Relaxed structures from a DFT study of interstitial H near the interface of pseudomorphic Al0.25Ga0.75N on GaN(0001)

They can include metastable forms and reference structures, such as a clean host or a free molecule. Learned potentials proposed many of the starting structures, and made any amorphous part.

A periodic cell (Al20Ga140HN160, charge -1), relaxed in HSE06:
321
Lattice="12.7344 0 0 0 11.0283 0 0 0 25.7721" pbc="T T T"
N 0.004 1.84 0.714
N 3.187 1.838 0.669
N 6.37 1.84 0.714
N 9.554 1.837 0.668
N 1.593 4.593 0.714
N 4.78 4.593 0.714
N 7.96 4.594 0.711
N 11.148 4.594 0.711
N 0.004 7.352 0.669
N 3.187 7.355 0.715
N 6.37 7.352 0.669
N 9.554 7.354 0.711
N 1.597 10.108 0.714
N 4.776 10.108 0.714
N 7.964 10.107 0.715
N 11.144 10.107 0.715
Ga 1.6 0.922 1.334
Ga 4.773 0.922 1.334
Ga 7.967 0.922 1.333
Ga 11.141 0.922 1.333
Ga 0.002 3.676 1.345
Ga 3.187 3.67 1.334
Ga 6.371 3.676 1.345
Ga 9.554 3.671 1.33
Ga 1.59 6.436 1.333
Ga 4.783 6.436 1.333
Ga 7.957 6.435 1.331
Ga 11.15 6.435 1.331
Ga 0.003 9.184 1.333
Ga 3.187 9.19 1.348
Ga 6.37 9.184 1.333
Ga 9.554 9.189 1.346
N 1.597 0.919 3.292
N 4.776 0.92 3.292
N 7.963 0.92 3.291
N 11.144 0.92 3.291
N 0.003 3.676 3.299
N 3.187 3.673 3.292
N 6.37 3.676 3.299
N 9.554 3.674 3.289
N 1.593 6.434 3.291
N 4.78 6.434 3.291
N 7.96 6.434 3.29
N 11.148 6.434 3.29
N 0.003 9.188 3.291
N 3.187 9.19 3.3
N 6.37 9.188 3.291
N 9.554 9.19 3.299
Ga 0.003 1.837 3.928
Ga 3.187 1.837 3.932
Ga 6.37 1.837 3.928
Ga 9.554 1.838 3.929
Ga 1.596 4.595 3.928
Ga 4.778 4.595 3.928
Ga 7.963 4.595 3.926
Ga 11.145 4.595 3.926
Ga 0.003 7.352 3.93
Ga 3.187 7.351 3.928
Ga 6.37 7.352 3.93
Ga 9.554 7.351 3.927
Ga 1.594 10.109 3.929
Ga 4.779 10.109 3.929
Ga 7.961 10.109 3.927
Ga 11.147 10.109 3.927
N 0.004 1.837 5.883
N 3.187 1.837 5.886
N 6.369 1.837 5.883
N 9.554 1.838 5.883
N 1.596 4.595 5.883
N 4.778 4.595 5.883
N 7.962 4.595 5.882
N 11.146 4.595 5.882
N 0.004 7.352 5.884
N 3.187 7.352 5.883
N 6.37 7.352 5.884
N 9.554 7.352 5.882
N 1.595 10.109 5.884
N 4.778 10.109 5.884
N 7.961 10.109 5.882
N 11.146 10.109 5.882
Ga 1.595 0.918 6.523
Ga 4.778 0.918 6.523
Ga 7.962 0.918 6.52
Ga 11.146 0.918 6.52
Ga 0.004 3.676 6.521
Ga 3.187 3.676 6.522
Ga 6.37 3.676 6.521
Ga 9.554 3.676 6.52
Ga 1.596 6.433 6.522
Ga 4.778 6.433 6.522
Ga 7.962 6.433 6.52
Ga 11.146 6.433 6.52
Ga 0.003 9.19 6.522
Ga 3.187 9.189 6.525
Ga 6.37 9.19 6.522
Ga 9.554 9.191 6.521
N 1.595 0.917 8.476
N 4.777 0.917 8.476
N 7.961 0.919 8.471
N 11.146 0.919 8.471
N 0.004 3.675 8.475
N 3.186 3.674 8.474
N 6.368 3.675 8.475
N 9.553 3.676 8.471
N 1.596 6.433 8.474
N 4.777 6.434 8.474
N 7.961 6.434 8.472
N 11.146 6.434 8.472
N 0.004 9.191 8.474
N 3.186 9.189 8.48
N 6.369 9.191 8.474
N 9.553 9.192 8.476
Ga 0.003 1.834 9.115
Ga 3.187 1.837 9.116
Ga 6.37 1.834 9.115
Ga 9.554 1.837 9.111
Ga 1.597 4.596 9.115
Ga 4.776 4.597 9.115
Ga 7.963 4.595 9.112
Ga 11.145 4.595 9.112
Ga 3.187 7.35 9.122
Ga 0.004 7.353 9.114
Ga 6.369 7.353 9.114
Ga 9.554 7.352 9.113
Ga 1.593 10.108 9.121
Ga 4.779 10.108 9.121
Ga 7.959 10.111 9.116
Ga 11.148 10.111 9.116
N 0.004 1.83 11.065
N 3.187 1.836 11.066
N 6.369 1.83 11.065
N 9.554 1.836 11.058
N 1.601 4.599 11.065
N 4.772 4.599 11.065
N 7.962 4.595 11.06
N 11.145 4.596 11.06
N 3.186 7.347 11.075
N 0.005 7.353 11.061
N 6.368 7.353 11.061
N 9.554 7.353 11.061
N 1.592 10.107 11.074
N 4.78 10.107 11.074
N 7.955 10.114 11.066
N 11.152 10.114 11.066
Ga 1.596 0.917 11.717
Ga 4.777 0.917 11.717
Ga 7.965 0.923 11.718
Ga 11.142 0.923 11.718
Ga 0.008 3.673 11.69
Ga 3.186 3.673 11.715
Ga 6.364 3.673 11.69
Ga 9.553 3.674 11.706
Ga 1.59 6.434 11.72
Ga 4.783 6.434 11.72
Ga 7.959 6.435 11.707
Ga 11.148 6.435 11.707
Ga 0 9.185 11.721
Ga 3.186 9.187 11.708
Ga 6.372 9.185 11.721
Ga 9.553 9.198 11.692
N 9.553 3.645 13.65
N 0.018 3.667 13.622
N 6.353 3.667 13.622
N 9.553 9.213 13.624
N 1.626 0.929 13.672
N 4.747 0.928 13.672
N 7.993 0.946 13.673
N 11.113 0.946 13.673
N 3.186 3.636 13.67
N 1.56 6.45 13.677
N 4.812 6.45 13.677
N 7.933 6.451 13.651
N 11.174 6.451 13.651
N 3.186 9.185 13.652
N 6.374 9.152 13.677
N 12.732 9.152 13.677
Ga 0.005 1.841 14.293
Al 3.186 1.833 14.28
Ga 6.367 1.841 14.293
Al 9.553 1.859 14.298
Ga 1.592 4.59 14.293
Ga 4.78 4.59 14.293
Ga 7.947 4.588 14.268
Ga 11.159 4.588 14.268
Ga 3.186 7.348 14.301
Al 6.385 7.344 14.3
Al 12.722 7.344 14.299
Ga 9.553 7.373 14.269
Ga 1.593 10.1 14.299
Ga 4.779 10.1 14.299
Ga 7.967 10.117 14.296
Ga 11.14 10.117 14.296
N 3.186 1.828 16.174
N 0.019 1.862 16.247
N 6.353 1.862 16.247
N 9.553 1.882 16.188
N 7.854 4.535 16.179
N 11.252 4.535 16.179
N 1.579 4.573 16.247
N 4.793 4.574 16.247
N 6.401 7.335 16.189
N 12.706 7.335 16.189
N 9.553 7.48 16.18
N 7.986 10.12 16.25
N 11.12 10.12 16.25
N 3.186 7.378 16.254
N 1.623 10.078 16.252
N 4.749 10.077 16.252
Al 0.021 3.666 16.835
Al 6.351 3.666 16.835
Al 3.186 9.179 16.849
Al 9.553 9.22 16.835
Ga 1.602 0.909 16.851
Ga 4.77 0.909 16.851
Ga 7.978 0.953 16.852
Ga 11.129 0.952 16.851
Ga 3.186 3.664 16.852
Ga 9.553 3.795 16.886
Ga 1.566 6.437 16.85
Ga 4.806 6.437 16.85
Ga 8.062 6.377 16.886
Ga 11.045 6.378 16.886
Ga 6.385 9.164 16.85
Ga 12.721 9.164 16.85
H 9.553 5.516 17.508
N 0.001 3.676 18.737
N 6.37 3.676 18.737
N 3.186 9.191 18.745
N 9.553 9.188 18.738
N 1.628 0.939 18.812
N 4.744 0.939 18.812
N 7.99 0.931 18.816
N 11.116 0.93 18.816
N 3.186 3.638 18.813
N 1.568 6.452 18.814
N 4.804 6.452 18.814
N 0.01 9.158 18.815
N 6.362 9.158 18.815
N 9.553 3.595 18.866
N 7.891 6.474 18.867
N 11.215 6.474 18.866
Ga -0.001 1.848 19.408
Al 3.186 1.84 19.41
Ga 6.373 1.849 19.408
Al 9.553 1.817 19.425
Ga 1.583 4.592 19.408
Ga 4.788 4.592 19.408
Ga 7.966 4.598 19.41
Ga 11.14 4.598 19.41
Ga 9.553 7.347 19.41
Al 0.02 7.362 19.425
Ga 3.186 7.357 19.41
Al 6.352 7.362 19.425
Ga 1.602 10.109 19.41
Ga 4.771 10.109 19.41
Ga 7.967 10.099 19.407
Ga 11.14 10.098 19.407
N 3.186 1.839 21.304
N 9.553 1.823 21.321
N 0.015 7.358 21.32
N 6.357 7.358 21.321
N 0.003 1.875 21.374
N 6.369 1.875 21.374
N 1.562 4.576 21.374
N 4.81 4.577 21.374
N 7.927 4.575 21.382
N 11.18 4.575 21.382
N 3.186 7.39 21.376
N 9.553 7.391 21.382
N 1.629 10.094 21.375
N 4.744 10.094 21.375
N 7.992 10.087 21.375
N 11.115 10.087 21.375
Ga 1.602 0.925 21.97
Ga 4.77 0.925 21.97
Ga 7.966 0.918 21.974
Ga 11.14 0.918 21.974
Al 0.002 3.676 21.973
Ga 3.186 3.669 21.969
Al 6.37 3.676 21.973
Ga 9.553 3.663 21.965
Ga 1.591 6.437 21.976
Ga 4.782 6.437 21.976
Ga 7.951 6.439 21.965
Ga 11.155 6.439 21.965
Ga 0.005 9.185 21.976
Al 3.186 9.191 21.973
Ga 6.367 9.185 21.976
Al 9.553 9.188 21.973
N 1.63 0.939 23.932
N 4.743 0.939 23.932
N 7.994 0.937 23.936
N 11.113 0.937 23.936
N 3.186 3.636 23.932
N 9.553 3.635 23.932
N 0.004 3.675 23.871
N 6.368 3.675 23.871
N 1.562 6.451 23.937
N 4.81 6.452 23.937
N 7.926 6.453 23.932
N 11.181 6.454 23.932
N 0.004 9.152 23.937
N 3.186 9.19 23.871
N 6.369 9.152 23.937
N 9.553 9.192 23.872
Ga 0.004 1.843 24.529
Al 3.186 1.838 24.538
Ga 6.369 1.843 24.529
Al 9.554 1.838 24.537
Ga 1.591 4.591 24.53
Ga 4.782 4.591 24.53
Ga 7.958 4.593 24.524
Ga 11.149 4.593 24.524
Al 0.003 7.352 24.538
Ga 3.186 7.357 24.532
Al 6.37 7.352 24.538
Ga 9.554 7.356 24.524
Ga 1.599 10.108 24.53
Ga 4.773 10.108 24.53
Ga 7.966 10.106 24.531
Ga 11.141 10.106 24.531

A periodic cell (Al40Ga280HN320, charge +1), relaxed in HSE06:
641
Lattice="12.7344 11.0283 0 -12.7344 11.0283 0 0 0 25.7721" pbc="T T T"
N -0.001 1.84 0.722
N -4.779 4.595 0.718
N -1.592 4.595 0.722
N 1.589 4.595 0.722
N 4.777 4.595 0.718
N -6.368 7.352 0.669
N -3.186 7.355 0.718
N -0.001 7.353 0.678
N 3.183 7.355 0.718
N 6.366 7.352 0.669
N -11.142 10.107 0.718
N -7.962 10.108 0.714
N -4.775 10.108 0.713
N -1.595 10.108 0.714
N 1.593 10.108 0.714
N 4.772 10.108 0.713
N 7.96 10.108 0.714
N 11.14 10.107 0.718
N -9.551 12.866 0.678
N -6.368 12.869 0.714
N -3.185 12.866 0.667
N -0.001 12.869 0.711
N 3.182 12.866 0.667
N 6.366 12.869 0.714
N 9.549 12.866 0.678
N -4.778 15.622 0.712
N -1.591 15.622 0.711
N 1.589 15.622 0.711
N 4.776 15.622 0.712
N -3.185 18.382 0.712
N -0.001 18.38 0.668
N 3.183 18.382 0.712
Ga -3.186 3.671 1.343
Ga 3.184 3.671 1.343
Ga -4.783 6.437 1.34
Ga -1.589 6.437 1.343
Ga 1.587 6.437 1.343
Ga 4.78 6.437 1.34
Ga -6.368 9.185 1.336
Ga -0.001 9.187 1.34
Ga 6.366 9.185 1.336
Ga -11.138 11.949 1.343
Ga -7.963 11.949 1.34
Ga 7.961 11.949 1.34
Ga 11.136 11.949 1.343
Ga -4.771 11.95 1.336
Ga -1.597 11.951 1.335
Ga 1.595 11.951 1.335
Ga 4.769 11.95 1.335
Ga -3.184 14.699 1.335
Ga -0.001 14.704 1.347
Ga 3.182 14.699 1.335
Ga -4.781 17.464 1.335
Ga -1.588 17.463 1.335
Ga 1.586 17.463 1.335
Ga 4.779 17.464 1.335
Ga -0.001 20.211 1.34
Ga -0.001 3.676 1.357
Ga -9.551 9.189 1.351
Ga -3.185 9.192 1.351
Ga 3.183 9.192 1.351
Ga 9.549 9.189 1.351
Ga -6.367 14.704 1.351
Ga 6.365 14.704 1.351
N -3.184 3.674 3.3
N -0.001 3.676 3.31
N 3.182 3.674 3.3
N -4.778 6.434 3.297
N -1.591 6.434 3.3
N 1.589 6.434 3.3
N 4.776 6.434 3.297
N -9.552 9.19 3.303
N -6.368 9.188 3.293
N -3.185 9.191 3.303
N -0.001 9.188 3.297
N 3.183 9.191 3.303
N 6.366 9.188 3.293
N 9.55 9.19 3.303
N -11.142 11.948 3.3
N -7.962 11.948 3.297
N -4.774 11.948 3.292
N -1.594 11.949 3.292
N 1.592 11.949 3.292
N 4.772 11.948 3.292
N 7.96 11.948 3.297
N 11.14 11.948 3.3
N -6.368 14.705 3.303
N -3.184 14.702 3.292
N -0.001 14.704 3.299
N 3.182 14.702 3.292
N 6.366 14.704 3.303
N -4.778 17.462 3.292
N -1.591 17.462 3.292
N 1.589 17.462 3.292
N 4.776 17.462 3.292
N -0.001 20.216 3.297
Ga -0.001 1.837 3.936
Ga -4.776 4.596 3.932
Ga -1.594 4.596 3.936
Ga 1.592 4.596 3.936
Ga 4.774 4.596 3.932
Ga -6.369 7.353 3.932
Ga -3.185 7.352 3.932
Ga -0.001 7.353 3.938
Ga 3.183 7.352 3.932
Ga 6.367 7.353 3.932
Ga -11.144 10.109 3.932
Ga -7.959 10.109 3.929
Ga -4.778 10.11 3.929
Ga -1.592 10.111 3.929
Ga 1.59 10.111 3.929
Ga 4.775 10.11 3.929
Ga 7.957 10.109 3.929
Ga 11.142 10.109 3.932
Ga -9.551 12.866 3.938
Ga -6.367 12.865 3.929
Ga -3.184 12.867 3.931
Ga -0.001 12.866 3.928
Ga 3.182 12.867 3.931
Ga 6.365 12.865 3.929
Ga 9.549 12.866 3.938
Ga -4.774 15.624 3.928
Ga -1.593 15.623 3.928
Ga 1.591 15.623 3.928
Ga 4.772 15.624 3.928
Ga -3.184 18.378 3.928
Ga -0.001 18.379 3.932
Ga 3.182 18.378 3.928
N -0.001 1.839 5.895
N -4.776 4.595 5.89
N -1.592 4.595 5.895
N 1.59 4.595 5.895
N 4.774 4.595 5.89
N -6.369 7.353 5.887
N -3.184 7.352 5.89
N -0.001 7.352 5.896
N 3.182 7.352 5.89
N 6.367 7.353 5.887
N -11.144 10.11 5.89
N -7.959 10.109 5.886
N -4.777 10.11 5.886
N -1.593 10.111 5.886
N 1.591 10.111 5.886
N 4.775 10.11 5.886
N 7.957 10.109 5.886
N 11.142 10.11 5.89
N -9.553 12.867 5.896
N -6.367 12.866 5.886
N -3.184 12.867 5.886
N -0.001 12.867 5.885
N 3.182 12.867 5.886
N 6.365 12.866 5.886
N 9.551 12.867 5.896
N -4.775 15.624 5.885
N -1.593 15.623 5.885
N 1.591 15.623 5.885
N 4.773 15.624 5.885
N -3.184 18.379 5.885
N -0.001 18.379 5.887
N 3.182 18.379 5.885
Ga -3.185 3.678 6.526
Ga -0.001 3.676 6.529
Ga 3.183 3.678 6.526
Ga -4.778 6.434 6.519
Ga -1.594 6.432 6.526
Ga 1.592 6.432 6.526
Ga 4.776 6.434 6.519
Ga -9.551 9.188 6.519
Ga -6.368 9.191 6.52
Ga -3.185 9.193 6.519
Ga -0.001 9.194 6.519
Ga 3.183 9.193 6.519
Ga 6.366 9.191 6.52
Ga 9.549 9.188 6.519
Ga -11.145 11.946 6.526
Ga -7.957 11.946 6.519
Ga -4.775 11.947 6.52
Ga -1.592 11.949 6.52
Ga 1.59 11.949 6.52
Ga 4.773 11.947 6.52
Ga 7.955 11.946 6.519
Ga 11.143 11.946 6.526
Ga -6.366 14.704 6.519
Ga -3.184 14.705 6.519
Ga -0.001 14.705 6.519
Ga 3.182 14.705 6.519
Ga 6.364 14.704 6.519
Ga -4.775 17.461 6.52
Ga -1.593 17.46 6.52
Ga 1.591 17.46 6.52
Ga 4.773 17.461 6.52
Ga -0.001 20.216 6.519
N -3.182 3.679 8.488
N -0.001 3.676 8.497
N 3.18 3.679 8.488
N -4.779 6.435 8.475
N -1.594 6.43 8.488
N 1.592 6.43 8.488
N 4.777 6.435 8.475
N -9.55 9.188 8.478
N -6.368 9.191 8.477
N -3.185 9.193 8.478
N -0.001 9.195 8.475
N 3.182 9.193 8.478
N 6.365 9.191 8.476
N 9.548 9.188 8.478
N -11.147 11.947 8.488
N -7.957 11.945 8.475
N -4.775 11.948 8.476
N -1.592 11.949 8.476
N 1.59 11.949 8.476
N 4.773 11.948 8.476
N 7.955 11.945 8.475
N 11.145 11.947 8.488
N -6.366 14.704 8.478
N -3.184 14.705 8.476
N -0.001 14.705 8.478
N 3.182 14.705 8.476
N 6.364 14.704 8.478
N -4.776 17.461 8.476
N -1.593 17.46 8.476
N 1.591 17.46 8.476
N 4.774 17.461 8.476
N -0.001 20.214 8.475
Ga -0.001 1.839 9.125
Ga -4.782 4.599 9.106
Ga -1.592 4.595 9.125
Ga 1.59 4.595 9.125
Ga 4.78 4.599 9.106
Ga -6.371 7.353 9.109
Ga -3.191 7.356 9.106
Ga -0.001 7.36 9.102
Ga 3.189 7.356 9.106
Ga 6.369 7.353 9.109
Ga -11.144 10.102 9.106
Ga -7.958 10.108 9.11
Ga -4.778 10.112 9.111
Ga -1.592 10.114 9.111
Ga 1.59 10.114 9.111
Ga 4.776 10.112 9.111
Ga 7.956 10.108 9.11
Ga 11.142 10.102 9.106
Ga -9.546 12.863 9.102
Ga -6.365 12.865 9.11
Ga -3.184 12.867 9.109
Ga -0.001 12.866 9.112
Ga 3.182 12.867 9.109
Ga 6.363 12.865 9.11
Ga 9.544 12.863 9.102
Ga -4.773 15.624 9.111
Ga -1.593 15.623 9.112
Ga 1.591 15.623 9.112
Ga 4.77 15.624 9.111
Ga -3.184 18.376 9.111
Ga -0.001 18.376 9.109
Ga 3.182 18.376 9.111
N -0.001 1.843 11.109
N -4.783 4.601 11.064
N -1.588 4.593 11.109
N 1.587 4.593 11.109
N 4.781 4.601 11.064
N -6.371 7.353 11.065
N -3.193 7.356 11.064
N -0.001 7.363 11.057
N 3.191 7.356 11.064
N 6.369 7.353 11.065
N -11.145 10.1 11.064
N -7.957 10.108 11.069
N -4.781 10.113 11.069
N -1.592 10.114 11.069
N 1.59 10.114 11.069
N 4.779 10.113 11.069
N 7.955 10.108 11.069
N 11.143 10.1 11.064
N -9.543 12.861 11.057
N -6.366 12.864 11.069
N -3.184 12.867 11.065
N -0.001 12.864 11.07
N 3.182 12.867 11.065
N 6.364 12.864 11.069
N 9.541 12.861 11.057
N -4.771 15.625 11.069
N -1.594 15.624 11.07
N 1.592 15.624 11.07
N 4.769 15.625 11.069
N -3.184 18.374 11.069
N -0.001 18.377 11.065
N 3.182 18.374 11.069
Ga -3.208 3.665 11.683
Ga -0.001 3.676 11.733
Ga 3.206 3.665 11.683
Ga -4.783 6.437 11.704
Ga 4.781 6.437 11.704
Ga -1.595 6.459 11.683
Ga 1.593 6.459 11.683
Ga -9.548 9.183 11.693
Ga -6.367 9.188 11.707
Ga -3.187 9.198 11.693
Ga -0.001 9.2 11.705
Ga 3.185 9.198 11.693
Ga 6.365 9.188 11.707
Ga 9.546 9.183 11.693
Ga -11.122 11.932 11.683
Ga -7.953 11.943 11.705
Ga 7.95 11.943 11.705
Ga 11.12 11.932 11.683
Ga -4.772 11.95 11.707
Ga -1.595 11.952 11.708
Ga 1.592 11.952 11.708
Ga 4.77 11.95 11.707
Ga -6.36 14.704 11.693
Ga -3.182 14.702 11.708
Ga -0.001 14.704 11.697
Ga 3.18 14.702 11.708
Ga 6.358 14.704 11.693
Ga -4.777 17.461 11.707
Ga -1.591 17.459 11.708
Ga 1.589 17.459 11.708
Ga 4.775 17.461 11.707
Ga -0.001 20.209 11.704
N -3.221 3.631 13.643
N 3.219 3.631 13.643
N -1.572 6.488 13.643
N 1.57 6.488 13.643
N -9.544 9.181 13.643
N -3.187 9.202 13.643
N 3.185 9.202 13.643
N 9.542 9.181 13.643
N -11.086 11.938 13.643
N 11.084 11.938 13.643
N -6.357 14.702 13.643
N -0.001 14.705 13.646
N 6.355 14.702 13.643
N -4.808 6.452 13.668
N 4.805 6.451 13.668
N -6.366 9.155 13.669
N -0.001 9.164 13.667
N 6.364 9.155 13.669
N -7.984 11.961 13.667
N -4.745 11.967 13.669
N -1.622 11.968 13.67
N 1.62 11.968 13.67
N 4.743 11.967 13.669
N 7.981 11.961 13.667
N -3.181 14.67 13.67
N 3.179 14.67 13.67
N -4.808 17.476 13.669
N -1.563 17.478 13.67
N 1.561 17.478 13.67
N 4.805 17.476 13.669
N -0.001 20.181 13.668
N -0.001 3.676 13.829
Ga -0.001 1.699 14.2
Ga -1.713 4.665 14.2
Ga 1.711 4.665 14.2
Ga -4.807 4.597 14.286
Ga 4.805 4.597 14.286
Al -6.372 7.353 14.272
Ga -3.202 7.379 14.286
Al -0.001 7.369 14.266
Ga 3.199 7.379 14.286
Al 6.37 7.353 14.272
Ga -11.13 10.081 14.286
Ga -7.958 10.104 14.286
Ga -4.778 10.115 14.287
Ga -1.595 10.116 14.286
Ga 1.593 10.116 14.286
Ga 4.776 10.115 14.287
Ga 7.955 10.104 14.286
Ga 11.128 10.081 14.286
Al -9.538 12.858 14.266
Ga -6.363 12.867 14.286
Al -3.183 12.868 14.273
Ga -0.001 12.871 14.287
Al 3.181 12.868 14.273
Ga 6.361 12.867 14.286
Al 9.536 12.858 14.266
Ga -4.77 15.621 14.287
Ga -1.589 15.621 14.287
Ga 1.587 15.621 14.287
Ga 4.768 15.621 14.287
Ga -3.187 18.374 14.287
Al -0.001 18.374 14.273
Ga 3.185 18.374 14.287
Al -0.001 3.676 15.955
N -0.001 1.838 16.176
N -4.806 4.576 16.242
N -1.593 4.595 16.176
N 1.591 4.595 16.176
N 4.803 4.576 16.242
N -0.001 7.348 16.162
N -6.368 7.352 16.168
N -3.183 7.387 16.242
N 3.181 7.387 16.242
N 6.366 7.352 16.168
N -11.113 10.093 16.242
N -7.991 10.092 16.242
N -4.747 10.092 16.243
N -1.623 10.091 16.243
N 1.621 10.091 16.243
N 4.744 10.092 16.243
N 7.989 10.092 16.243
N 11.11 10.093 16.242
N -9.556 12.869 16.161
N -6.37 12.901 16.243
N -3.185 12.866 16.169
N -0.001 12.901 16.244
N 3.183 12.866 16.169
N 6.367 12.901 16.243
N 9.554 12.869 16.162
N -4.806 15.606 16.244
N -1.562 15.606 16.244
N 1.56 15.606 16.244
N 4.804 15.606 16.244
N -3.185 18.415 16.243
N -0.001 18.381 16.168
N 3.183 18.415 16.243
Ga -3.185 3.665 16.845
Ga 3.183 3.665 16.845
Ga -4.785 6.438 16.848
Ga -1.583 6.439 16.845
Ga 1.581 6.439 16.845
Ga 4.783 6.438 16.848
Al -9.55 9.188 16.845
Ga -6.368 9.182 16.849
Al -3.185 9.193 16.845
Ga -0.001 9.185 16.848
Al 3.183 9.193 16.845
Ga 6.366 9.182 16.849
Al 9.548 9.188 16.845
Ga -11.134 11.953 16.845
Ga -7.965 11.95 16.848
Ga -4.768 11.952 16.849
Ga -1.6 11.953 16.849
Ga 1.597 11.953 16.849
Ga 4.766 11.952 16.849
Ga 7.963 11.95 16.848
Ga 11.132 11.953 16.845
Al -6.366 14.704 16.845
Ga -3.183 14.696 16.849
Al -0.001 14.704 16.845
Ga 3.181 14.696 16.849
Al 6.363 14.704 16.845
Ga -4.783 17.465 16.849
Ga -1.586 17.464 16.849
Ga 1.583 17.464 16.849
Ga 4.781 17.465 16.849
Ga -0.001 20.208 16.848
H -0.001 3.68 17.986
N -9.551 9.19 18.736
N -3.185 9.191 18.736
N 3.182 9.191 18.736
N 9.549 9.19 18.736
N -6.368 14.704 18.736
N -0.001 14.704 18.736
N 6.366 14.704 18.736
N -3.18 3.643 18.801
N 3.178 3.643 18.801
N -1.562 6.446 18.801
N 1.559 6.446 18.801
N -4.808 6.452 18.805
N 4.806 6.452 18.805
N -0.001 9.147 18.804
N -6.369 9.154 18.805
N 6.367 9.154 18.805
N -11.117 11.968 18.801
N -7.997 11.969 18.804
N -4.745 11.967 18.805
N -1.625 11.965 18.805
N 1.623 11.965 18.805
N 4.743 11.967 18.805
N 7.995 11.969 18.804
N 11.115 11.968 18.801
N -3.184 14.667 18.805
N 3.182 14.667 18.805
N -4.809 17.48 18.805
N -1.561 17.48 18.805
N 1.558 17.48 18.805
N 4.807 17.48 18.805
N -0.001 20.182 18.805
N -0.001 3.677 18.991
Ga -4.791 4.592 19.412
Ga 4.789 4.592 19.412
Al -6.37 7.353 19.41
Ga -3.189 7.367 19.412
Al -0.001 7.351 19.414
Ga 3.187 7.367 19.412
Al 6.368 7.353 19.41
Ga -11.134 10.098 19.412
Ga -7.967 10.106 19.412
Ga -4.771 10.107 19.412
Ga -1.599 10.106 19.412
Ga 1.597 10.106 19.412
Ga 4.768 10.107 19.412
Ga 7.965 10.106 19.412
Ga 11.132 10.098 19.412
Al -9.554 12.867 19.414
Ga -6.368 12.874 19.412
Al -3.184 12.866 19.41
Ga -0.001 12.875 19.411
Al 3.182 12.866 19.41
Ga 6.366 12.874 19.412
Al 9.551 12.867 19.414
Ga -4.781 15.619 19.411
Ga -1.586 15.619 19.411
Ga 1.583 15.619 19.411
Ga 4.779 15.619 19.411
Ga -3.185 18.386 19.411
Al -0.001 18.379 19.41
Ga 3.183 18.386 19.411
Ga -0.001 1.786 19.472
Ga -1.639 4.622 19.473
Ga 1.637 4.622 19.473
N -0.001 7.349 21.302
N -6.368 7.352 21.299
N 6.365 7.352 21.299
N -9.555 12.868 21.302
N -3.185 12.866 21.298
N 3.183 12.866 21.298
N 9.553 12.868 21.302
N -0.001 18.381 21.299
N -0.001 1.864 21.407
N -4.809 4.576 21.369
N -1.571 4.582 21.407
N 1.569 4.583 21.407
N 4.806 4.576 21.369
N -3.184 7.39 21.369
N 3.182 7.39 21.369
N -11.111 10.091 21.369
N -7.993 10.091 21.368
N -4.744 10.091 21.368
N -1.625 10.09 21.368
N 1.623 10.09 21.368
N 4.742 10.091 21.368
N 7.991 10.091 21.368
N 11.108 10.091 21.369
N -6.369 12.904 21.368
N -0.001 12.903 21.368
N 6.367 12.904 21.368
N -4.809 15.605 21.368
N -1.56 15.605 21.367
N 1.558 15.605 21.367
N 4.806 15.605 21.368
N -3.185 18.418 21.368
N 3.183 18.418 21.368
Ga -3.195 3.664 21.995
Al -0.001 3.676 21.997
Ga 3.192 3.664 21.995
Ga -4.785 6.438 21.976
Ga -1.587 6.448 21.995
Ga 1.585 6.448 21.995
Ga 4.782 6.438 21.976
Al -9.551 9.188 21.975
Ga -6.368 9.182 21.974
Al -3.185 9.192 21.976
Ga -0.001 9.183 21.975
Al 3.183 9.192 21.976
Ga 6.366 9.182 21.974
Al 9.549 9.188 21.975
Ga -11.128 11.945 21.995
Ga 11.126 11.945 21.995
Ga -7.967 11.951 21.976
Ga -4.769 11.952 21.973
Ga -1.6 11.952 21.973
Ga 1.598 11.952 21.973
Ga 4.766 11.952 21.973
Ga 7.964 11.951 21.976
Al -6.366 14.704 21.975
Ga -3.184 14.696 21.973
Al -0.001 14.704 21.973
Ga 3.182 14.696 21.973
Al 6.364 14.704 21.975
Ga -4.784 17.465 21.973
Ga -1.585 17.465 21.973
Ga 1.583 17.465 21.973
Ga 4.782 17.465 21.973
Ga -0.001 20.209 21.976
N -3.188 3.635 23.944
N 3.186 3.635 23.944
N -0.001 3.676 23.884
N -4.81 6.453 23.931
N -1.559 6.457 23.944
N 1.557 6.457 23.944
N 4.808 6.453 23.931
N -9.552 9.19 23.868
N -6.368 9.151 23.929
N -3.185 9.19 23.868
N -0.001 9.151 23.931
N 3.183 9.19 23.868
N 6.366 9.151 23.929
N 9.55 9.19 23.868
N -11.106 11.965 23.944
N -7.994 11.967 23.931
N -4.742 11.967 23.929
N -1.627 11.967 23.928
N 1.625 11.967 23.928
N 4.74 11.967 23.929
N 7.992 11.967 23.931
N 11.104 11.965 23.944
N -6.368 14.705 23.868
N -3.184 14.665 23.928
N -0.001 14.704 23.865
N 3.182 14.665 23.928
N 6.366 14.705 23.868
N -4.811 17.481 23.929
N -1.559 17.481 23.928
N 1.556 17.481 23.928
N 4.809 17.481 23.929
N -0.001 20.18 23.931
Ga -0.001 1.841 24.544
Ga -4.785 4.594 24.54
Ga -1.591 4.594 24.544
Ga 1.588 4.594 24.544
Ga 4.782 4.594 24.54
Al -6.369 7.352 24.542
Ga -3.187 7.36 24.54
Ga 3.185 7.36 24.54
Al 6.367 7.352 24.542
Ga -11.139 10.103 24.54
Ga -7.964 10.106 24.534
Ga -4.772 10.108 24.532
Ga -1.598 10.108 24.533
Ga 1.595 10.108 24.533
Ga 4.77 10.108 24.532
Ga 7.962 10.106 24.534
Ga 11.136 10.103 24.54
Ga -6.368 12.872 24.534
Al -3.184 12.867 24.54
Ga -0.001 12.872 24.531
Al 3.182 12.867 24.54
Ga 6.365 12.872 24.534
Ga -4.78 15.621 24.532
Ga -1.588 15.621 24.531
Ga 1.586 15.621 24.531
Ga 4.778 15.621 24.532
Ga -3.185 18.385 24.532
Al -0.001 18.38 24.541
Ga 3.183 18.385 24.532
Al -0.001 7.356 24.553
Al -9.549 12.865 24.553
Al 9.547 12.865 24.553
